Relaxed structures from a DFT study of Na on Ga's site in GaN (P63mc)

They can include metastable forms and reference structures, such as a clean host or a free molecule. Learned potentials proposed many of the starting structures, and made any amorphous part.

A periodic cell (Ga149N150Na, net moment 2 μB), relaxed in r2SCAN:
300
Lattice="15.919 0 0 -7.9595 13.7863 0 0 0 15.5531" pbc="T T T"
Ga 3.22 1.846 0.016
Ga 6.381 1.844 0.007
Ga 9.537 1.844 0.007
Ga 12.697 1.846 0.016
Ga -1.619 4.623 0.017
Ga 1.618 4.623 0.017
Ga 4.781 4.598 0.003
Ga 7.959 4.599 0.003
Ga 11.137 4.598 0.003
Ga -3.197 7.361 0.007
Ga -0.001 7.357 0.001
Ga 3.196 7.361 0.007
Ga 6.37 7.35 0.003
Ga 9.547 7.35 0.003
Ga -4.775 10.094 0.007
Ga -1.592 10.11 0.002
Ga 1.59 10.11 0.002
Ga 4.774 10.094 0.007
Ga 7.959 10.103 0.003
Ga -6.357 12.83 0.016
Ga 6.355 12.83 0.016
Ga -3.181 12.865 0.001
Ga -0.001 12.866 0.002
Ga 3.179 12.865 0.001
N 3.189 1.838 1.959
N 6.37 1.839 1.957
N 9.548 1.839 1.957
N 12.729 1.838 1.959
N -1.596 4.6 1.959
N 1.594 4.6 1.959
N 4.775 4.595 1.955
N 7.959 4.596 1.955
N 11.142 4.595 1.955
N -3.187 7.354 1.957
N -0.001 7.353 1.953
N 3.185 7.354 1.957
N 6.368 7.352 1.955
N 9.55 7.352 1.955
N -4.776 10.107 1.957
N -1.593 10.11 1.954
N 1.591 10.11 1.954
N 4.774 10.107 1.957
N 7.959 10.109 1.955
N -6.366 12.862 1.959
N -3.184 12.867 1.953
N -0.001 12.867 1.954
N 3.182 12.867 1.953
N 6.364 12.862 1.959
N -0.001 1.838 2.129
Ga 1.573 0.929 2.608
Ga 4.775 0.918 2.598
Ga 7.959 0.918 2.597
Ga 11.143 0.918 2.598
Ga 14.345 0.929 2.608
Ga -0.001 3.655 2.608
Ga 3.18 3.674 2.6
Ga 6.367 3.677 2.595
Ga 9.551 3.677 2.595
Ga 12.737 3.674 2.6
Ga -1.592 6.433 2.598
Ga 1.591 6.433 2.598
Ga 4.776 6.433 2.595
Ga 7.959 6.433 2.595
Ga 11.142 6.433 2.595
Ga -3.184 9.191 2.597
Ga -0.001 9.191 2.594
Ga 3.182 9.191 2.597
Ga 6.368 9.19 2.595
Ga 9.55 9.19 2.595
Ga -4.776 11.948 2.598
Ga -1.593 11.948 2.594
Ga 1.591 11.948 2.594
Ga 4.775 11.948 2.598
Ga 7.959 11.951 2.599
N 4.78 0.918 4.549
N 7.959 0.918 4.548
N 11.137 0.918 4.549
N 6.368 3.677 4.547
N 9.55 3.677 4.547
N -1.595 6.438 4.549
N 1.593 6.438 4.549
N 4.776 6.434 4.547
N 7.959 6.433 4.547
N 11.142 6.434 4.547
N -3.184 9.191 4.548
N -0.001 9.192 4.546
N 3.182 9.191 4.548
N 6.367 9.189 4.547
N 9.551 9.189 4.547
N -4.773 11.943 4.549
N -1.592 11.947 4.546
N 1.59 11.947 4.546
N 4.772 11.943 4.549
N 1.611 0.907 4.575
N 14.306 0.907 4.575
N -0.001 3.7 4.575
N 3.184 3.676 4.552
N 12.734 3.676 4.552
N 7.959 11.947 4.552
Ga -0.001 1.838 5.155
Ga 3.187 1.836 5.193
Ga 6.368 1.838 5.186
Ga 9.549 1.838 5.186
Ga 12.731 1.836 5.193
Ga -1.592 4.599 5.193
Ga 1.591 4.599 5.193
Ga 4.775 4.595 5.185
Ga 7.959 4.596 5.186
Ga 11.142 4.595 5.185
Ga -3.186 7.354 5.186
Ga -0.001 7.354 5.185
Ga 3.184 7.354 5.186
Ga 6.367 7.352 5.186
Ga 9.55 7.352 5.186
Ga -4.776 10.108 5.186
Ga -1.592 10.11 5.185
Ga 1.591 10.11 5.185
Ga 4.775 10.108 5.186
Ga 7.959 10.109 5.184
Ga -6.365 12.865 5.193
Ga -3.184 12.866 5.185
Ga -0.001 12.866 5.185
Ga 3.182 12.866 5.185
Ga 6.363 12.865 5.193
N -0.001 1.838 7.13
N 3.188 1.839 7.146
N 6.369 1.839 7.138
N 9.549 1.839 7.138
N 12.729 1.839 7.146
N -1.596 4.599 7.146
N 1.595 4.599 7.146
N 4.779 4.597 7.137
N 7.959 4.596 7.139
N 11.139 4.597 7.137
N -3.186 7.354 7.138
N -0.001 7.355 7.137
N 3.185 7.354 7.138
N 6.367 7.352 7.139
N 9.55 7.352 7.139
N -4.776 10.108 7.138
N -1.592 10.11 7.139
N 1.591 10.11 7.139
N 4.775 10.108 7.138
N 7.959 10.105 7.137
N -6.367 12.862 7.146
N -3.183 12.866 7.137
N -0.001 12.867 7.139
N 3.181 12.866 7.137
N 6.365 12.862 7.146
Ga 1.588 0.921 7.768
Ga 4.778 0.917 7.775
Ga 7.959 0.919 7.776
Ga 11.139 0.917 7.775
Ga 14.33 0.921 7.768
Ga -0.001 3.672 7.768
Ga 3.188 3.679 7.772
Ga 6.368 3.677 7.776
Ga 9.55 3.677 7.776
Ga 12.73 3.679 7.772
Ga -1.593 6.437 7.775
Ga 1.592 6.437 7.775
Ga 4.776 6.434 7.776
Ga 7.959 6.433 7.777
Ga 11.142 6.434 7.776
Ga -3.184 9.191 7.776
Ga -0.001 9.191 7.777
Ga 3.183 9.191 7.776
Ga 6.367 9.19 7.776
Ga 9.551 9.19 7.776
Ga -4.774 11.946 7.775
Ga -1.592 11.948 7.777
Ga 1.591 11.948 7.777
Ga 4.772 11.946 7.775
Ga 7.959 11.943 7.772
N 1.591 0.919 9.73
N 4.78 0.916 9.727
N 7.959 0.918 9.73
N 11.137 0.916 9.727
N 14.327 0.919 9.73
N -0.001 3.675 9.73
N 3.189 3.68 9.722
N 6.368 3.676 9.73
N 9.55 3.676 9.73
N 12.728 3.68 9.722
N -1.593 6.44 9.727
N 1.591 6.44 9.727
N 4.776 6.434 9.73
N 7.959 6.433 9.73
N 11.142 6.434 9.73
N -3.184 9.191 9.73
N -0.001 9.192 9.731
N 3.182 9.191 9.73
N 6.367 9.189 9.73
N 9.551 9.189 9.73
N -4.771 11.945 9.727
N -1.592 11.947 9.731
N 1.59 11.947 9.731
N 4.77 11.945 9.727
N 7.959 11.94 9.721
Ga 3.19 1.842 10.35
Ga 12.728 1.842 10.35
Ga -1.6 4.599 10.349
Ga 1.598 4.599 10.349
Ga -6.368 12.859 10.35
Ga 6.367 12.859 10.35
Ga -0.001 1.838 10.366
Ga 6.368 1.838 10.367
Ga 9.549 1.838 10.367
Ga 4.778 4.597 10.368
Ga 7.959 4.595 10.368
Ga 11.14 4.597 10.368
Ga -3.186 7.353 10.367
Ga -0.001 7.354 10.368
Ga 3.184 7.353 10.367
Ga 6.367 7.352 10.368
Ga 9.55 7.352 10.368
Ga -4.776 10.108 10.367
Ga -1.593 10.11 10.368
Ga 1.591 10.11 10.368
Ga 4.775 10.108 10.367
Ga 7.959 10.107 10.368
Ga -3.183 12.866 10.368
Ga -0.001 12.867 10.368
Ga 3.182 12.866 10.368
N -0.001 1.838 12.348
N 3.199 1.847 12.297
N 6.37 1.84 12.32
N 9.548 1.84 12.32
N 12.719 1.847 12.297
N -1.608 4.604 12.297
N 1.607 4.604 12.297
N 4.778 4.597 12.322
N 7.959 4.596 12.322
N 11.139 4.597 12.322
N -3.187 7.354 12.32
N -0.001 7.352 12.323
N 3.186 7.354 12.32
N 6.368 7.352 12.322
N 9.55 7.352 12.322
N -4.776 10.106 12.32
N -1.593 10.11 12.322
N 1.591 10.11 12.322
N 4.775 10.106 12.32
N 7.959 10.106 12.322
N -6.368 12.849 12.297
N 6.367 12.849 12.297
N -3.185 12.867 12.322
N -0.001 12.867 12.322
N 3.184 12.867 12.322
Ga 1.62 0.902 12.919
Ga 14.297 0.902 12.919
Ga -0.001 3.709 12.918
Ga 4.779 0.921 12.957
Ga 7.959 0.919 12.958
Ga 11.139 0.921 12.957
Ga 3.185 3.677 12.954
Ga 6.368 3.677 12.96
Ga 9.549 3.677 12.96
Ga 12.732 3.677 12.954
Ga -1.596 6.436 12.957
Ga 1.595 6.436 12.957
Ga 4.776 6.434 12.961
Ga 7.959 6.433 12.96
Ga 11.141 6.434 12.961
Ga -3.184 9.191 12.958
Ga -0.001 9.191 12.96
Ga 3.183 9.191 12.958
Ga 6.367 9.189 12.96
Ga 9.551 9.189 12.96
Ga -4.776 11.944 12.957
Ga -1.593 11.948 12.96
Ga 1.591 11.948 12.96
Ga 4.775 11.944 12.957
Ga 7.959 11.945 12.954
N 1.831 0.78 14.813
N 14.087 0.78 14.813
N -0.001 3.954 14.813
N 4.807 0.916 14.911
N 7.959 0.916 14.912
N 11.11 0.916 14.911
N 3.187 3.678 14.912
N 6.37 3.678 14.915
N 9.548 3.678 14.915
N 12.731 3.678 14.912
N 4.778 6.435 14.915
N 7.959 6.433 14.914
N 11.139 6.435 14.915
N -1.606 6.462 14.911
N 1.605 6.462 14.911
N -3.182 9.192 14.912
N -0.001 9.194 14.914
N 3.181 9.192 14.912
N 6.367 9.187 14.915
N 9.55 9.187 14.915
N -4.758 11.921 14.911
N -1.59 11.946 14.914
N 1.588 11.946 14.914
N 4.756 11.921 14.911
N 7.959 11.943 14.912
Na -0.001 1.838 15.482

A periodic cell (Ga149N150Na, charge -1, net moment 1 μB), relaxed in r2SCAN:
300
Lattice="15.919 0 0 -7.9595 13.7863 0 0 0 15.5531" pbc="T T T"
Ga 6.377 1.842 0.004
Ga 9.539 1.846 0.006
Ga 12.696 1.86 0.017
Ga 4.768 4.592 -0.001
Ga 7.957 4.599 0.002
Ga 11.144 4.602 0.001
Ga 6.369 7.35 0.002
Ga -3.192 7.365 0.005
Ga 3.191 7.36 0.004
Ga 9.548 7.351 0.002
Ga -4.77 10.097 0.005
Ga -1.593 10.11 -0.001
Ga 1.591 10.11 0
Ga 4.776 10.096 0.006
Ga 7.965 10.108 0.001
Ga 6.367 12.823 0.017
Ga -0.001 12.868 0
Ga 3.183 12.867 0.001
N 3.188 1.837 1.954
N 6.372 1.84 1.958
N 9.548 1.84 1.957
N 12.728 1.84 1.96
N -1.597 4.604 1.955
N 1.592 4.6 1.954
N 4.775 4.596 1.954
N 7.959 4.596 1.955
N 11.142 4.597 1.956
N -3.189 7.357 1.959
N 0 7.355 1.952
N 3.187 7.356 1.957
N 6.368 7.352 1.955
N 9.549 7.352 1.956
N -4.775 10.105 1.959
N -1.592 10.11 1.954
N 1.593 10.111 1.954
N 4.775 10.107 1.957
N 7.959 10.109 1.956
N -6.363 12.859 1.955
N -3.183 12.867 1.952
N 0.001 12.868 1.954
N 3.184 12.868 1.955
N 6.365 12.861 1.96
N -0.008 1.834 2.165
Ga 1.575 0.926 2.596
Ga 4.77 0.921 2.588
Ga 7.958 0.919 2.595
Ga 11.143 0.921 2.597
Ga 14.34 0.927 2.614
Ga -0.003 3.659 2.596
Ga 3.174 3.671 2.586
Ga 6.364 3.677 2.592
Ga 9.552 3.679 2.594
Ga 12.743 3.68 2.594
Ga -1.592 6.432 2.591
Ga 1.59 6.428 2.588
Ga 4.774 6.431 2.592
Ga 7.959 6.434 2.594
Ga 11.143 6.434 2.593
Ga -3.184 9.191 2.596
Ga -0.001 9.189 2.589
Ga 3.183 9.19 2.595
Ga 6.369 9.191 2.594
Ga 9.552 9.191 2.593
Ga -4.778 11.949 2.591
Ga -1.594 11.949 2.59
Ga 1.592 11.948 2.592
Ga 4.776 11.948 2.597
Ga 7.966 11.954 2.594
N 4.781 0.918 4.545
N 7.959 0.918 4.548
N 11.136 0.919 4.55
N 3.183 3.677 4.547
N 6.368 3.677 4.546
N 9.549 3.677 4.547
N -1.595 6.44 4.547
N 1.594 6.439 4.545
N 4.776 6.434 4.546
N 7.959 6.434 4.548
N 11.141 6.435 4.547
N -3.183 9.192 4.549
N 0 9.193 4.545
N 3.182 9.192 4.548
N 6.367 9.189 4.547
N 9.551 9.189 4.547
N -4.772 11.943 4.547
N -1.591 11.948 4.545
N 1.591 11.948 4.546
N 4.771 11.943 4.55
N 1.613 0.905 4.573
N 14.3 0.904 4.582
N -0.002 3.703 4.573
N 12.733 3.677 4.551
N 7.958 11.947 4.551
Ga 0 1.839 5.143
Ga 3.186 1.836 5.187
Ga 6.366 1.838 5.183
Ga 9.548 1.839 5.185
Ga 12.73 1.837 5.194
Ga -1.591 4.6 5.189
Ga 1.591 4.599 5.187
Ga 4.772 4.594 5.181
Ga 7.958 4.595 5.185
Ga 11.143 4.596 5.183
Ga -3.184 7.354 5.184
Ga 0 7.353 5.181
Ga 3.183 7.352 5.183
Ga 6.366 7.352 5.185
Ga 9.551 7.353 5.185
Ga -4.775 10.11 5.184
Ga -1.592 10.111 5.184
Ga 1.59 10.11 5.184
Ga 4.774 10.108 5.185
Ga 7.959 10.111 5.183
Ga -6.363 12.866 5.189
Ga -3.184 12.868 5.181
Ga -0.001 12.867 5.184
Ga 3.183 12.867 5.185
Ga 6.364 12.864 5.194
N -0.001 1.838 7.122
N 3.189 1.84 7.142
N 6.369 1.839 7.137
N 9.549 1.839 7.139
N 12.728 1.84 7.147
N -1.597 4.6 7.144
N 1.595 4.6 7.142
N 4.778 4.598 7.134
N 7.958 4.596 7.138
N 11.138 4.598 7.136
N -3.186 7.354 7.137
N -0.001 7.355 7.135
N 3.185 7.354 7.137
N 6.367 7.352 7.138
N 9.55 7.352 7.139
N -4.776 10.108 7.137
N -1.592 10.111 7.138
N 1.591 10.11 7.139
N 4.775 10.108 7.139
N 7.959 10.105 7.136
N -6.367 12.861 7.144
N -3.182 12.866 7.135
N -0.001 12.867 7.139
N 3.181 12.866 7.138
N 6.365 12.861 7.147
Ga 1.587 0.922 7.766
Ga 4.776 0.918 7.775
Ga 7.958 0.919 7.777
Ga 11.14 0.918 7.777
Ga 14.332 0.923 7.767
Ga 0 3.671 7.766
Ga 3.186 3.678 7.772
Ga 6.366 3.676 7.776
Ga 9.55 3.677 7.777
Ga 12.731 3.68 7.773
Ga -1.592 6.436 7.775
Ga 1.591 6.435 7.775
Ga 4.775 6.433 7.776
Ga 7.958 6.433 7.778
Ga 11.143 6.434 7.777
Ga -3.184 9.191 7.777
Ga -0.001 9.19 7.778
Ga 3.183 9.19 7.777
Ga 6.367 9.19 7.777
Ga 9.551 9.191 7.777
Ga -4.774 11.947 7.775
Ga -1.593 11.948 7.778
Ga 1.59 11.948 7.778
Ga 4.773 11.946 7.777
Ga 7.96 11.944 7.773
N 1.591 0.919 9.722
N 4.78 0.916 9.724
N 7.959 0.919 9.73
N 11.137 0.917 9.728
N 14.328 0.92 9.726
N -0.001 3.676 9.722
N 3.188 3.679 9.719
N 6.367 3.677 9.729
N 9.549 3.677 9.73
N 12.728 3.68 9.721
N -1.592 6.44 9.724
N 1.591 6.439 9.724
N 4.775 6.434 9.729
N 7.959 6.434 9.731
N 11.142 6.435 9.729
N -3.184 9.191 9.729
N -0.001 9.192 9.731
N 3.183 9.191 9.73
N 6.367 9.19 9.73
N 9.551 9.19 9.729
N -4.771 11.945 9.724
N -1.592 11.948 9.731
N 1.59 11.948 9.731
N 4.77 11.945 9.728
N 7.959 11.941 9.721
Ga 0.004 1.841 10.376
Ga 3.186 1.841 10.357
Ga 6.365 1.838 10.37
Ga 9.549 1.839 10.369
Ga 12.731 1.843 10.351
Ga -1.595 4.598 10.357
Ga 1.595 4.597 10.357
Ga 4.774 4.595 10.37
Ga 7.957 4.595 10.37
Ga 11.142 4.597 10.37
Ga -3.184 7.353 10.37
Ga -0.001 7.351 10.372
Ga 3.182 7.351 10.37
Ga 6.366 7.352 10.37
Ga 9.551 7.353 10.37
Ga -4.776 10.111 10.37
Ga -1.593 10.11 10.371
Ga 1.591 10.109 10.37
Ga 4.775 10.108 10.369
Ga 7.96 10.109 10.37
Ga -6.367 12.864 10.357
Ga -3.186 12.868 10.372
Ga -0.002 12.867 10.37
Ga 3.183 12.867 10.37
Ga 6.369 12.862 10.351
N 0.001 1.839 12.336
N 3.197 1.847 12.295
N 6.37 1.839 12.32
N 9.548 1.84 12.321
N 12.72 1.847 12.298
N -1.61 4.605 12.294
N 1.606 4.603 12.295
N 4.778 4.597 12.321
N 7.958 4.596 12.322
N 11.138 4.598 12.322
N -3.187 7.355 12.319
N -0.001 7.352 12.323
N 3.185 7.355 12.32
N 6.367 7.352 12.322
N 9.549 7.352 12.322
N -4.776 10.106 12.319
N -1.592 10.11 12.323
N 1.592 10.11 12.323
N 4.775 10.107 12.321
N 7.958 10.105 12.322
N -6.368 12.848 12.294
N -3.185 12.868 12.323
N 0 12.868 12.323
N 3.184 12.868 12.324
N 6.367 12.851 12.298
Ga 14.314 0.912 12.912
Ga 1.619 0.902 12.964
Ga 4.771 0.923 12.967
Ga 7.957 0.92 12.961
Ga 11.143 0.923 12.958
Ga -0.002 3.709 12.964
Ga 3.178 3.674 12.959
Ga 6.365 3.676 12.963
Ga 9.55 3.678 12.962
Ga 12.739 3.681 12.955
Ga -1.595 6.431 12.967
Ga 1.592 6.428 12.967
Ga 4.774 6.432 12.963
Ga 7.958 6.433 12.961
Ga 11.144 6.436 12.962
Ga -3.185 9.19 12.963
Ga -0.001 9.188 12.963
Ga 3.183 9.189 12.961
Ga 6.368 9.19 12.962
Ga 9.553 9.191 12.962
Ga -4.78 11.947 12.967
Ga -1.595 11.949 12.963
Ga 1.591 11.948 12.962
Ga 4.778 11.946 12.958
Ga 7.965 11.95 12.955
N 1.794 0.792 14.828
N 14.07 0.771 14.81
N -0.01 3.916 14.828
N 4.817 0.92 14.915
N 7.965 0.918 14.914
N 11.115 0.918 14.912
N 3.185 3.678 14.911
N 6.371 3.68 14.916
N 9.549 3.681 14.916
N 12.731 3.685 14.912
N 4.78 6.435 14.916
N 7.959 6.434 14.914
N 11.138 6.438 14.915
N -1.618 6.477 14.914
N 1.613 6.47 14.915
N -3.182 9.192 14.914
N 0.001 9.197 14.915
N 3.186 9.197 14.914
N 6.37 9.187 14.916
N 9.552 9.185 14.915
N -4.751 11.904 14.914
N -1.586 11.947 14.915
N 1.592 11.949 14.915
N 4.76 11.924 14.912
N 7.964 11.941 14.912
Na -0.013 1.831 15.511
Ga 3.185 1.824 15.546
Ga -1.582 4.625 15.547
Ga 1.58 4.605 15.546
Ga -0.001 7.35 15.546
Ga -6.338 12.861 15.547
Ga -3.187 12.868 15.546

A periodic cell (Ga149N150Na, charge -2), relaxed in r2SCAN:
300
Lattice="15.919 0 0 -7.9595 13.7863 0 0 0 15.5531" pbc="T T T"
Ga 6.378 1.841 0.003
Ga 9.539 1.841 0.003
Ga 7.958 4.598 0.001
Ga -3.193 7.362 0.003
Ga 3.19 7.362 0.003
Ga 6.368 7.352 0.001
Ga 9.548 7.352 0.001
Ga -4.773 10.099 0.003
Ga 4.771 10.099 0.003
N 3.192 1.838 1.954
N 6.372 1.841 1.96
N 9.544 1.841 1.96
N 12.725 1.838 1.954
N -1.597 4.604 1.954
N 1.595 4.604 1.954
N 4.776 4.597 1.955
N 7.958 4.597 1.957
N 11.14 4.597 1.955
N -3.19 7.357 1.96
N -0.001 7.354 1.952
N 3.187 7.357 1.96
N 6.368 7.352 1.957
N 9.549 7.352 1.957
N -4.776 10.104 1.96
N -1.594 10.11 1.955
N 1.591 10.11 1.955
N 4.773 10.104 1.96
N 7.958 10.108 1.955
N -6.364 12.86 1.954
N -3.184 12.867 1.952
N -0.001 12.868 1.955
N 3.181 12.867 1.952
N 6.361 12.86 1.954
N -0.001 1.838 2.193
Ga 1.578 0.926 2.594
Ga 4.77 0.922 2.586
Ga 7.958 0.92 2.594
Ga 11.147 0.922 2.586
Ga 14.338 0.926 2.594
Ga -0.001 3.662 2.594
Ga 3.173 3.671 2.583
Ga 6.364 3.677 2.591
Ga 9.552 3.677 2.591
Ga 12.744 3.671 2.583
Ga -1.593 6.428 2.586
Ga 1.591 6.428 2.586
Ga 4.774 6.432 2.591
Ga 7.958 6.434 2.593
Ga 11.143 6.432 2.591
Ga -3.186 9.191 2.594
Ga -0.001 9.188 2.587
Ga 3.183 9.191 2.594
Ga 6.368 9.193 2.591
Ga 9.549 9.193 2.591
Ga -1.596 11.95 2.587
Ga 1.593 11.95 2.588
Ga -4.782 11.951 2.586
Ga 4.779 11.951 2.586
Ga 7.958 11.96 2.583
N 4.782 0.918 4.546
N 7.958 0.918 4.549
N 11.134 0.918 4.546
N 3.184 3.677 4.547
N 6.368 3.678 4.547
N 9.548 3.678 4.547
N 12.733 3.677 4.547
N -1.596 6.441 4.546
N 1.594 6.441 4.546
N 4.776 6.435 4.547
N 7.958 6.434 4.548
N 11.14 6.435 4.547
N -3.184 9.192 4.549
N -0.001 9.193 4.545
N 3.181 9.192 4.549
N 6.366 9.189 4.547
N 9.55 9.189 4.547
N -4.772 11.942 4.546
N -1.592 11.947 4.545
N 1.589 11.947 4.545
N 4.77 11.942 4.546
N 7.958 11.947 4.547
N 1.618 0.903 4.576
N 14.298 0.903 4.576
N -0.001 3.708 4.576
Ga -0.001 1.838 5.128
Ga 3.186 1.836 5.187
Ga 6.367 1.838 5.183
Ga 9.55 1.838 5.183
Ga 12.73 1.836 5.187
Ga -1.593 4.6 5.187
Ga 1.59 4.6 5.187
Ga 4.772 4.594 5.18
Ga 7.958 4.595 5.185
Ga 11.145 4.594 5.18
Ga -3.185 7.353 5.183
Ga -0.001 7.352 5.18
Ga 3.182 7.353 5.183
Ga 6.366 7.353 5.185
Ga 9.55 7.353 5.185
Ga -4.776 10.11 5.183
Ga -1.592 10.111 5.183
Ga 1.59 10.111 5.183
Ga 4.774 10.11 5.183
Ga 7.958 10.113 5.18
Ga -6.365 12.866 5.187
Ga -3.186 12.868 5.18
Ga -0.001 12.866 5.183
Ga 3.183 12.868 5.18
Ga 6.363 12.866 5.187
N -0.001 1.838 7.114
N 3.189 1.84 7.142
N 6.369 1.839 7.137
N 9.548 1.839 7.137
N 12.727 1.84 7.142
N -1.598 4.6 7.142
N 1.596 4.6 7.142
N 4.779 4.598 7.134
N 7.958 4.596 7.139
N 11.138 4.598 7.134
N -3.187 7.354 7.137
N -0.001 7.356 7.135
N 3.184 7.354 7.137
N 6.367 7.353 7.139
N 9.55 7.353 7.139
N -4.777 10.108 7.137
N -1.593 10.111 7.138
N 1.59 10.111 7.138
N 4.774 10.108 7.137
N 7.958 10.105 7.134
N -6.367 12.861 7.142
N -3.183 12.866 7.135
N -0.001 12.867 7.138
N 3.18 12.866 7.135
N 6.365 12.861 7.142
Ga 1.584 0.923 7.764
Ga 4.775 0.919 7.776
Ga 7.958 0.92 7.778
Ga 11.141 0.919 7.776
Ga 14.332 0.923 7.764
Ga -0.001 3.669 7.764
Ga 3.185 3.678 7.773
Ga 6.366 3.677 7.777
Ga 9.551 3.677 7.777
Ga 12.732 3.678 7.773
Ga -1.593 6.435 7.776
Ga 1.59 6.435 7.776
Ga 4.774 6.433 7.777
Ga 7.958 6.434 7.779
Ga 11.142 6.433 7.777
Ga -3.186 9.191 7.778
Ga -0.001 9.19 7.779
Ga 3.183 9.191 7.778
Ga 6.367 9.192 7.777
Ga 9.55 9.192 7.777
Ga -4.776 11.948 7.776
Ga -1.594 11.949 7.779
Ga 1.591 11.949 7.779
Ga 4.773 11.948 7.776
Ga 7.958 11.946 7.773
N 1.59 0.92 9.718
N 4.779 0.916 9.724
N 7.958 0.919 9.729
N 11.137 0.916 9.724
N 14.327 0.92 9.718
N -0.001 3.675 9.718
N 3.188 3.68 9.718
N 6.367 3.677 9.729
N 9.549 3.677 9.729
N 12.728 3.68 9.718
N -1.593 6.44 9.724
N 1.59 6.44 9.724
N 4.775 6.434 9.729
N 7.958 6.434 9.731
N 11.141 6.434 9.729
N -3.185 9.191 9.729
N -0.001 9.192 9.731
N 3.182 9.191 9.729
N 6.366 9.19 9.729
N 9.55 9.19 9.729
N -4.772 11.946 9.724
N -1.593 11.948 9.731
N 1.59 11.948 9.731
N 4.769 11.946 9.724
N 7.958 11.942 9.718
Ga -0.001 1.838 10.386
Ga 3.182 1.84 10.36
Ga 6.365 1.838 10.372
Ga 9.552 1.837 10.372
Ga 12.734 1.84 10.36
Ga -1.595 4.594 10.36
Ga 1.592 4.594 10.36
Ga 4.772 4.594 10.373
Ga 7.958 4.594 10.372
Ga 11.144 4.594 10.373
Ga -3.184 7.352 10.372
Ga -0.001 7.35 10.375
Ga 3.181 7.352 10.372
Ga 6.365 7.354 10.372
Ga 9.551 7.354 10.372
Ga -4.777 10.112 10.372
Ga -1.594 10.11 10.373
Ga 1.591 10.11 10.373
Ga 4.774 10.112 10.372
Ga 7.958 10.113 10.373
Ga -6.371 12.867 10.36
Ga -3.188 12.869 10.375
Ga -0.001 12.868 10.373
Ga 3.185 12.869 10.375
Ga 6.368 12.867 10.36
N -0.001 1.838 12.329
N 3.198 1.848 12.293
N 6.369 1.839 12.32
N 9.547 1.839 12.32
N 12.719 1.848 12.293
N -1.609 4.604 12.293
N 1.607 4.604 12.293
N 4.779 4.598 12.322
N 7.958 4.596 12.323
N 11.137 4.598 12.322
N -3.187 7.355 12.32
N -0.001 7.351 12.324
N 3.185 7.355 12.32
N 6.367 7.353 12.323
N 9.55 7.353 12.323
N -4.776 10.107 12.32
N -1.593 10.11 12.324
N 1.591 10.11 12.324
N 4.774 10.107 12.32
N 7.958 10.105 12.322
N -6.37 12.849 12.293
N 6.367 12.849 12.293
N -3.187 12.868 12.324
N -0.001 12.867 12.324
N 3.184 12.868 12.324
Ga 1.608 0.909 12.975
Ga 4.767 0.925 12.971
Ga 7.958 0.922 12.965
Ga 11.15 0.925 12.971
Ga 14.309 0.909 12.975
Ga -0.001 3.696 12.975
Ga 3.176 3.673 12.96
Ga 6.365 3.676 12.964
Ga 9.552 3.676 12.964
Ga 12.741 3.673 12.96
Ga -1.595 6.424 12.971
Ga 1.592 6.424 12.971
Ga 4.773 6.433 12.964
Ga 7.958 6.434 12.962
Ga 11.144 6.433 12.964
Ga -3.187 9.19 12.965
Ga -0.001 9.187 12.966
Ga 3.185 9.19 12.965
Ga 6.366 9.193 12.964
Ga 9.55 9.193 12.964
Ga -4.786 11.952 12.971
Ga -1.597 11.95 12.966
Ga 1.594 11.95 12.966
Ga 4.784 11.952 12.971
Ga 7.958 11.956 12.96
N 1.803 0.797 14.829
N 14.113 0.797 14.829
N -0.001 3.922 14.829
N 4.824 0.922 14.916
N 7.958 0.919 14.915
N 11.092 0.922 14.916
N 3.189 3.68 14.911
N 6.371 3.681 14.917
N 9.545 3.681 14.917
N 12.728 3.68 14.911
N 4.781 6.436 14.917
N 7.958 6.434 14.915
N 11.135 6.436 14.917
N -1.62 6.476 14.916
N 1.618 6.476 14.916
N -3.185 9.191 14.915
N -0.001 9.195 14.917
N 3.182 9.191 14.915
N 6.368 9.184 14.917
N 9.548 9.184 14.917
N -4.754 11.904 14.916
N -1.59 11.946 14.917
N 1.587 11.946 14.917
N 4.752 11.904 14.916
N 7.958 11.941 14.911
Na -0.001 1.838 15.528
Ga 3.186 1.819 15.539
Ga 12.731 1.819 15.539
Ga -1.578 4.608 15.539
Ga 1.576 4.608 15.539
Ga -0.001 7.345 15.543
Ga -6.351 12.874 15.539
Ga -3.192 12.871 15.543
Ga 3.189 12.871 15.543
Ga 6.348 12.874 15.539
Ga 4.767 4.591 15.551
Ga 11.149 4.591 15.551
Ga -1.594 10.109 15.551
Ga 1.592 10.109 15.551
Ga 7.958 10.119 15.551
Ga -0.001 12.869 15.551
